Relaxed structures from a DFT study of AlMe3 adsorbed on Ge(111), with one H on each top Ge atom

They can include metastable forms and reference structures, such as a clean host or a free molecule. Learned potentials proposed many of the starting structures, and made any amorphous part.

A slab (AlC3Ge54H27), relaxed in r2SCAN+rVV10 with the first 27 atoms held:
85
Lattice="11.9997 0 0 -5.9999 10.3921 0 0 0 31" pbc="T T F"
H 0 0 5
H 4 0 5
H 8 0 5
H -2 3.464 5
H 2 3.464 5
H 6 3.464 5
H -4 6.928 5
H 0 6.928 5
H 4 6.928 5
Ge 0 0 6.541
Ge 4 0 6.541
Ge 8 0 6.541
Ge -2 3.464 6.541
Ge 2 3.464 6.541
Ge 6 3.464 6.541
Ge -4 6.928 6.541
Ge 0 6.928 6.541
Ge 4 6.928 6.541
Ge 0 2.309 7.358
Ge 4 2.309 7.358
Ge 8 2.309 7.358
Ge -2 5.773 7.358
Ge 2 5.773 7.358
Ge 6 5.773 7.358
Ge -4 9.237 7.358
Ge 0 9.237 7.358
Ge 4 9.237 7.358
Ge 0.003 2.307 9.793
Ge 4.001 2.309 9.796
Ge 8.002 2.305 9.796
Ge -1.995 5.769 9.792
Ge 2.003 5.775 9.792
Ge 6.004 5.772 9.797
Ge -3.998 9.236 9.794
Ge -0.001 9.234 9.792
Ge 4.003 9.236 9.794
Ge 6.002 1.149 10.613
Ge 2.003 1.152 10.612
Ge 10.004 1.151 10.612
Ge 0.008 4.616 10.607
Ge 4.003 4.619 10.613
Ge 8.007 4.615 10.613
Ge -1.998 8.076 10.607
Ge 2.002 8.084 10.607
Ge 6.005 8.081 10.612
Ge 0.013 4.617 13.044
Ge -1.997 8.071 13.044
Ge 2 8.085 13.044
Ge 2.005 1.15 13.051
Ge 5.999 1.126 13.057
Ge 10.008 1.151 13.051
Ge 3.988 4.633 13.057
Ge 8.03 4.62 13.057
Ge 6.005 8.08 13.051
Ge -1.973 3.455 13.837
Ge 2.005 3.456 13.842
Ge 6.006 3.459 13.76
Ge -3.996 6.926 13.842
Ge 0.007 6.924 13.832
Ge 4 6.943 13.837
Ge -5.992 10.387 13.837
Ge -2.006 10.372 13.837
Ge 2.012 10.388 13.842
H 6.007 3.458 15.326
H -1.943 3.458 15.373
H 2.004 3.458 15.383
H -3.989 6.926 15.383
H 0.009 6.922 15.373
H 3.986 6.962 15.374
H -2.014 10.346 15.373
H -5.99 10.386 15.378
H 2.012 10.383 15.383
H 5.599 0.912 17.034
H 8.414 4.371 17.035
H 4.011 5.079 17.038
H 4.053 1.766 17.096
H 8.445 2.604 17.087
H 5.524 5.991 17.101
Al 6.008 3.454 17.327
C 5.066 1.742 17.507
C 7.962 3.492 17.504
C 4.996 5.125 17.511
H 4.965 1.481 18.567
H 8.24 3.53 18.564
H 4.82 5.341 18.572

A slab (AlC3Ge54H27), relaxed in r2SCAN+rVV10 with the first 27 atoms held:
85
Lattice="11.9997 0 0 -5.9999 10.3921 0 0 0 31" pbc="T T F"
H 0 0 5
H 4 0 5
H 8 0 5
H -2 3.464 5
H 2 3.464 5
H 6 3.464 5
H -4 6.928 5
H 0 6.928 5
H 4 6.928 5
Ge 0 0 6.541
Ge 4 0 6.541
Ge 8 0 6.541
Ge -2 3.464 6.541
Ge 2 3.464 6.541
Ge 6 3.464 6.541
Ge -4 6.928 6.541
Ge 0 6.928 6.541
Ge 4 6.928 6.541
Ge 0 2.309 7.358
Ge 4 2.309 7.358
Ge 8 2.309 7.358
Ge -2 5.773 7.358
Ge 2 5.773 7.358
Ge 6 5.773 7.358
Ge -4 9.237 7.358
Ge 0 9.237 7.358
Ge 4 9.237 7.358
Ge 0.003 2.306 9.793
Ge 4.002 2.308 9.794
Ge 8.002 2.307 9.793
Ge -1.997 5.771 9.793
Ge 2.003 5.772 9.797
Ge 6.002 5.772 9.797
Ge -3.996 9.236 9.793
Ge 0.001 9.237 9.793
Ge 4.002 9.235 9.797
Ge 2.005 1.152 10.61
Ge 6.003 1.153 10.61
Ge 10.004 1.152 10.609
Ge 0.004 4.615 10.607
Ge 4.004 4.616 10.619
Ge 8.004 4.615 10.608
Ge -1.996 8.08 10.608
Ge 2.001 8.082 10.615
Ge 6.007 8.081 10.615
Ge 2.008 1.15 13.048
Ge 6.003 1.151 13.048
Ge 10.006 1.151 13.046
Ge 0.005 4.611 13.044
Ge 8.008 4.612 13.045
Ge -1.994 8.082 13.045
Ge 4.006 4.6 13.066
Ge 1.984 8.093 13.06
Ge 6.025 8.091 13.06
Ge 0.008 0.007 13.84
Ge 8.006 0.009 13.841
Ge -1.992 3.458 13.832
Ge 1.998 3.454 13.84
Ge 6.016 3.456 13.84
Ge -3.981 6.916 13.835
Ge -0.006 6.915 13.835
Ge 4.005 6.933 13.777
Ge -1.993 10.387 13.837
H 4.008 6.94 15.341
H 0.013 0.014 15.379
H 8.008 0.021 15.379
H 1.989 3.44 15.379
H 6.032 3.444 15.38
H -1.99 3.458 15.373
H -3.957 6.905 15.374
H -0.024 6.901 15.374
H -1.99 10.383 15.378
H 1.618 8.024 16.64
H 6.406 7.683 16.848
H 4.656 4.651 17.058
H 2.9 4.755 17.214
Al 3.93 7.123 17.382
C 2.266 8.157 17.513
H 5.585 9.119 17.461
C 3.844 5.171 17.575
C 5.659 8.033 17.566
H 2.435 9.231 17.628
H 1.677 7.825 18.375
H 3.924 4.895 18.633
H 6.08 7.838 18.56

A slab (AlC3Ge54H27), relaxed in r2SCAN+rVV10 with the first 27 atoms held:
85
Lattice="11.9997 0 0 -5.9999 10.3921 0 0 0 31" pbc="T T F"
H 0 0 5
H 4 0 5
H 8 0 5
H -2 3.464 5
H 2 3.464 5
H 6 3.464 5
H -4 6.928 5
H 0 6.928 5
H 4 6.928 5
Ge 0 0 6.541
Ge 4 0 6.541
Ge 8 0 6.541
Ge -2 3.464 6.541
Ge 2 3.464 6.541
Ge 6 3.464 6.541
Ge -4 6.928 6.541
Ge 0 6.928 6.541
Ge 4 6.928 6.541
Ge 0 2.309 7.358
Ge 4 2.309 7.358
Ge 8 2.309 7.358
Ge -2 5.773 7.358
Ge 2 5.773 7.358
Ge 6 5.773 7.358
Ge -4 9.237 7.358
Ge 0 9.237 7.358
Ge 4 9.237 7.358
Ge 0.002 2.309 9.795
Ge 4.002 2.305 9.792
Ge 8.004 2.309 9.795
Ge -1.998 5.77 9.795
Ge 2.001 5.771 9.796
Ge 6.004 5.77 9.797
Ge -3.998 9.236 9.791
Ge 0.003 9.237 9.791
Ge 4.003 9.237 9.797
Ge 2.003 1.151 10.606
Ge 6.005 1.152 10.607
Ge 10.004 1.153 10.615
Ge 0.003 4.616 10.617
Ge 4.004 4.612 10.61
Ge 8.005 4.616 10.618
Ge -1.996 8.081 10.6
Ge 2.003 8.081 10.612
Ge 6.005 8.08 10.614
Ge 2.006 1.149 13.042
Ge 6.005 1.15 13.043
Ge -1.994 8.085 13.034
Ge 10.006 1.153 13.056
Ge 0.005 4.615 13.059
Ge 4.006 4.588 13.052
Ge 8.007 4.615 13.061
Ge 1.988 8.089 13.055
Ge 6.023 8.087 13.058
Ge 0.009 0.003 13.839
Ge 8.005 0.004 13.839
Ge 2.001 3.45 13.84
Ge -1.992 3.459 13.845
Ge 6.013 3.451 13.842
Ge -3.978 6.926 13.836
Ge -0.006 6.926 13.835
Ge 4.005 6.915 13.767
Ge -1.993 10.389 13.827
H 4.003 6.918 15.331
H 0.027 0.012 15.379
H 7.993 0.011 15.379
H 2.01 3.428 15.377
H 6.007 3.43 15.38
H -1.989 3.456 15.386
H -3.946 6.95 15.374
H -0.028 6.948 15.374
H -1.991 10.382 15.368
H 6.364 5.896 16.602
H 1.64 5.891 16.678
H 4.834 9.129 17.129
H 3.069 9.085 17.173
Al 4.014 6.68 17.352
H 2.481 4.592 17.52
C 2.333 5.675 17.496
C 5.733 5.737 17.481
H 5.618 4.657 17.602
C 3.975 8.629 17.584
H 6.313 6.102 18.336
H 1.806 5.95 18.417
H 3.996 8.883 18.65
